Relaxed structures: P63/mmc LaSeF(0001) on Fm-3m PbSe(111)

2 cells of LaSeF(0001) on 2 of PbSe(111), with [2-1-10] along [1-10]; the film is strained by +3.3% and +3.3% in the plane and −2.7% along its normal. The learned potential PET-MAD placed the film on the substrate, for up to three pairs of terminations. DFT then relaxed up to 6 Å on each side of the interface, with the rest of the substrate held and the rest of the film rigid, and the same atoms of each slab alone.

The interface (10 F, 10 La, 14 Pb and 24 Se atoms), relaxed in r2SCAN+rVV10:
58
Lattice="-2.1726 3.763 0 -6.5178 -3.763 0 0 0 60.48" pbc="T T F"
Pb -4.45 2.447 7.64
Se -2.262 1.203 9.015
Se -4.281 -2.464 9.134
Pb -4.404 -0.027 10.814
Pb -2.183 3.751 10.952
Se -6.569 -1.284 12.64
Se -2.119 -1.221 12.708
Pb -4.345 -2.509 14.45
Pb -2.173 1.254 14.45
Se -4.345 0 16.224
Se 0 0 16.224
Pb -6.518 -1.254 17.998
Pb -2.173 -1.254 17.998
Se -4.345 -2.509 19.771
Se -2.173 1.254 19.771
Pb -4.345 0 21.545
Pb 0 0 21.545
Se -6.518 -1.254 23.319
Se -2.173 -1.254 23.319
Pb -4.345 -2.509 25.093
Pb -2.173 1.254 25.093
Se -6.513 -3.76 26.857
Se -4.354 -0.005 26.856
Pb -2.18 -1.256 28.613
Pb -6.527 -1.257 28.65
Se -4.32 -2.492 30.389
Se -2.216 1.231 30.442
La -6.402 -3.693 32.348
F -6.608 -1.303 32.313
Pb -4.447 -0.053 32.337
Se -4.315 -2.487 34.29
Se -2.208 1.24 34.252
F -6.518 -3.757 36.224
La -2.178 -1.251 36.258
La -6.516 -1.247 36.276
F -4.354 0.001 36.278
Se -4.349 -2.504 38.265
Se -2.177 1.259 38.265
F -6.522 -1.25 40.257
F -2.177 -1.25 40.257
La -4.349 0.004 40.257
La -0.004 0.004 40.257
Se -4.349 -2.504 42.249
Se -2.177 1.259 42.249
La -6.522 -1.25 44.241
La -2.177 -1.25 44.241
F -4.349 0.004 44.241
F -0.004 0.004 44.241
Se -4.349 -2.504 46.234
Se -2.177 1.259 46.234
F -6.486 -1.231 48.203
La -0.017 -0.004 48.221
F -2.204 -1.27 48.25
La -4.342 0.007 48.258
Se -2.153 1.274 50.19
Se -4.422 -2.542 50.26
La -6.75 -1.38 51.821
F -5.942 -3.418 52.863

The strained slab of P63/mmc LaSeF(0001) alone (10 F, 10 La and 10 Se atoms), relaxed in r2SCAN+rVV10:
30
Lattice="-2.1726 3.763 0 -6.5178 -3.763 0 0 0 34.56" pbc="T T F"
F -7.135 -1.598 6.63
La -6.308 -3.631 7.702
Se -4.373 -2.514 9.331
Se -2.118 1.298 9.261
La -2.188 -1.252 11.293
La -6.507 -1.237 11.323
F -4.32 0.025 11.285
F -0.043 -0.014 11.294
Se -4.352 -2.502 13.297
Se -2.179 1.261 13.297
F -6.525 -1.247 15.289
F -2.179 -1.247 15.289
La -4.352 0.007 15.289
La -0.007 0.007 15.289
Se -4.352 -2.502 17.281
Se -2.179 1.261 17.281
La -6.525 -1.247 19.273
La -2.179 -1.247 19.273
F -4.352 0.007 19.273
F -0.007 0.007 19.273
Se -4.352 -2.502 21.266
Se -2.179 1.261 21.266
F -6.488 -1.228 23.235
F -2.207 -1.268 23.282
La -4.345 0.01 23.29
La -0.019 -0.001 23.253
Se -2.155 1.277 25.222
Se -4.424 -2.539 25.292
La -6.753 -1.377 26.853
F -5.944 -3.416 27.895

The interface (10 F, 10 La, 14 Pb and 24 Se atoms), relaxed in r2SCAN+rVV10:
58
Lattice="-2.1726 3.763 0 -6.5178 -3.763 0 0 0 60.48" pbc="T T F"
Pb -4.45 2.447 7.527
Se -2.262 1.203 8.903
Se -4.281 -2.464 9.021
Pb -4.404 -0.027 10.701
Pb -2.183 3.751 10.839
Se -6.569 -1.284 12.527
Se -2.119 -1.221 12.595
Pb -4.345 -2.509 14.337
Pb -2.173 1.254 14.337
Se -4.345 0 16.111
Se 0 0 16.111
Pb -6.518 -1.254 17.885
Pb -2.173 -1.254 17.885
Se -4.345 -2.509 19.659
Se -2.173 1.254 19.659
Pb -4.345 0 21.433
Pb 0 0 21.433
Se -6.518 -1.254 23.207
Se -2.173 -1.254 23.207
Pb -4.345 -2.509 24.981
Pb -2.173 1.254 24.981
Se -4.412 -0.037 26.71
Se -6.505 -3.755 26.794
Pb -6.49 -1.237 28.469
Pb -2.15 -1.24 28.59
Se -2.238 1.219 30.229
Se -4.324 -2.494 30.406
Pb -4.205 0.084 31.734
Se -1.391 -0.799 33.336
F -5.426 -3.088 34.64
La -1.428 1.683 34.954
La -3.418 -1.958 35.2
F -3.61 0.436 35.183
Se -5.76 -0.796 37.03
Se -1.281 -0.725 37.103
La -5.687 -3.265 39.073
F -3.514 -2.011 39.073
La -3.514 0.498 39.073
F -1.342 1.752 39.073
Se -5.687 -0.757 41.065
Se -1.342 -0.757 41.065
F -5.687 -3.265 43.057
La -3.514 -2.011 43.057
F -3.514 0.498 43.057
La -1.342 1.752 43.057
Se -5.687 -0.757 45.049
Se -1.342 -0.757 45.049
La -5.687 -3.265 47.042
F -3.514 -2.011 47.042
La -3.514 0.498 47.042
F -1.342 1.752 47.042
Se -5.634 -0.727 49.009
Se -1.41 -0.792 49.065
La -1.222 1.819 50.877
F -5.813 -3.341 50.995
La -3.643 -2.085 51.258
F -3.177 0.7 51.574
Se -5.764 -0.803 52.808

The strained slab of P63/mmc LaSeF(0001) alone (10 F, 10 La and 10 Se atoms), relaxed in r2SCAN+rVV10:
30
Lattice="-2.1726 3.763 0 -6.5178 -3.763 0 0 0 33.6" pbc="T T F"
Se -3.516 2.759 7.055
F -5.614 -2.427 8.014
La -1.475 1.375 8.647
F -3.759 0.231 8.782
La -5.662 1.684 8.89
Se -5.948 -0.846 10.771
Se -3.618 2.896 10.842
La -5.867 -3.365 12.815
F -3.694 -2.111 12.815
La -3.694 0.398 12.815
F -1.522 1.653 12.815
Se -5.867 -0.856 14.807
Se -1.522 -0.856 14.807
F -5.867 -3.365 16.8
La -3.694 -2.111 16.8
F -3.694 0.398 16.8
La -1.522 1.653 16.8
Se -5.867 -0.856 18.792
Se -1.522 -0.856 18.792
La -5.867 -3.365 20.784
F -3.694 -2.111 20.784
La -3.694 0.398 20.784
F -1.522 1.653 20.784
Se -1.59 -0.891 22.808
Se -5.814 -0.827 22.752
La -1.403 1.719 24.619
F -5.993 -3.44 24.738
La -3.823 -2.184 25
F -3.357 0.6 25.317
Se -5.944 -0.902 26.55
